Relaxed crystal structures

Mg2ZnN2 (I4/mmm), relaxed in HSE06:
{"group": "I4/mmm", "cell": {"a": 3.912, "c": 10.429}, "sites": [["Mg", "4d", 0, 0.5, 0.25], ["Zn", "2a", 0, 0, 0], ["N", "4e", 0, 0, 0.1743]]}
